Relaxed crystal structures

BeH2 (Ibam), no spin, relaxed in r2SCAN+rVV10:
{"group": "Ibam", "cell": {"a": 8.936, "b": 4.072, "c": 7.628}, "sites": [["Be", "4a", 0, 0, 0.25], ["Be", "8j", 0.1681, 0.1244, 0], ["H", "16k", 0.0884, 0.2292, 0.1523], ["H", "8j", 0.3125, 0.2756, 0]]}

Na2GaH5 (I41/amd), relaxed in r2SCAN+rVV10:
{"group": "I4_1/amd", "origin": 2, "cell": {"a": 6.023, "c": 12.508}, "sites": [["Na", "8c", 0, 0, 0], ["Ga", "4b", 0, 0.25, 0.375], ["H", "4a", 0, 0.75, 0.125], ["H", "16h", 0, 0.0339, 0.3023]]}

Na3(BH4)2 (R-3m), relaxed in r2SCAN+rVV10:
{"group": "R-3m", "cell": {"a": 4.227, "c": 29.568}, "sites": [["Na", "3a", 0, 0, 0], ["Na", "6c", 0, 0, 0.2226], ["B", "6c", 0, 0, 0.3871], ["H", "6c", 0, 0, 0.3458], ["H", "18h", 0.1561, 0.8439, 0.5987]]}

Na3AlH6 (P21/c), relaxed in r2SCAN+rVV10:
{"group": "P2_1/c", "cell": {"a": 5.276, "b": 5.473, "c": 9.24, "beta": 124.9}, "sites": [["Na", "2a", 0, 0, 0], ["Na", "4e", 0.258, 0.0492, 0.7478], ["Al", "2d", 0.5, 0, 0.5], ["H", "4e", 0.183, 0.0434, 0.2816], ["H", "4e", 0.2711, 0.669, 0.0446], ["H", "4e", 0.3984, 0.2301, 0.0595]]}

Na2GaH5 (C2/c), relaxed in r2SCAN+rVV10:
{"group": "C2/c", "cell": {"a": 7.788, "b": 7.516, "c": 6.842, "beta": 101.69}, "sites": [["Na", "8f", 0.213, 0.3143, 0.2291], ["Ga", "4a", 0, 0, 0], ["H", "4e", 0, 0.9377, 0.25], ["H", "8f", 0.0595, 0.2143, 0.4583], ["H", "8f", 0.2256, 0.0593, 0.0709]]}

Na2AlH5 (C2/c), no spin, relaxed in r2SCAN+rVV10:
{"group": "C2/c", "cell": {"a": 7.84, "b": 7.542, "c": 6.719, "beta": 100.95}, "sites": [["Na", "8f", 0.213, 0.3102, 0.2336], ["Al", "4a", 0, 0, 0], ["H", "4e", 0, 0.9385, 0.25], ["H", "8f", 0.0569, 0.2164, 0.4629], ["H", "8f", 0.2195, 0.0566, 0.0662]]}
